Orthorhombic MgAg2SnTe3Se from first principles

MgAg2SnTe3Se was modelled from MgAg2SnTe4 (I-42m; itself a constructed crystal) by replacing 25% of the Te by Se in an ordered pattern, then rearranging the Se and Te atoms into a pattern of space group Cc.

Structure relaxed by r2SCAN in the program VASP. Also run on that structure: the hybrid HSE06 (VASP). Relaxed separately: PBEsol (VASP).

Computing times, on virtual CPUs of a shared Intel Xeon server
Method | k-points | One run
r2SCAN (VASP) | 4×4×3 | not given
r2SCAN (GPAW) | 4×4×3 | 8.9 min on 8 CPUs
PBEsol (VASP) | 4×4×3 | not given
LMBJ (VASP) | 4×4×3 | not given
PBE0 (VASP) | 2×2×2 | not given
HSE06 (VASP) | 2×2×2 | not given
One run is the wall time to compute the 16-atom cell from scratch, at fixed geometry with those k-points, plus any analysis of its bands, orbitals and charges, which differs between methods.

Spin-orbit coupling is left out of the properties listed below, though the crystal holds Te.

Band gap (eV): r2SCAN gives 0.24, HSE06 gives 0.71, PBEsol gives 0.00
Formation energy (eV/atom): r2SCAN gives −0.421, PBEsol gives −0.293
Volume per atom (Å³): r2SCAN gives 31.97, PBEsol gives 31.12

The r2SCAN gap is so narrow that the bands may be crossed or inverted. PBE0 typically makes a semiconductor's gap 0.5 eV too wide. The hybrid PBE0 in the program VASP disagrees on the band gap, giving 1.35 eV.

At 0 K, the machine-learned potential PET-OMat-S finds no imaginary vibration in a supercell of 64 atoms. In r2SCAN another ordering, of space group Cm, lies 4 meV/atom lower.

The crystal is orthorhombic (Ama2). Its primitive cell in extended XYZ format, in Å:
16
Lattice="-3.1331 -3.133 -6.421 -3.133 -3.1331 6.421 -6.3561 6.3561 0" pbc="T T T"
Mg -6.154 -6.154 0.095
Mg -6.423 -0.067 0.095
Ag -9.467 0.067 3.011
Ag -6.289 -3.111 -3.149
Ag -6.289 -3.111 3.011
Ag -9.467 0.067 -3.149
Sn -3.127 -3.127 0.022
Sn -6.317 0.039 -6.399
Te -7.859 1.668 -1.605
Te -4.756 -1.585 4.816
Te -4.761 1.595 1.682
Te -4.688 -1.503 -1.605
Te -7.941 1.6 4.816
Te -1.55 -1.55 1.682
Se -4.622 -4.622 1.549
Se -7.955 -1.599 1.549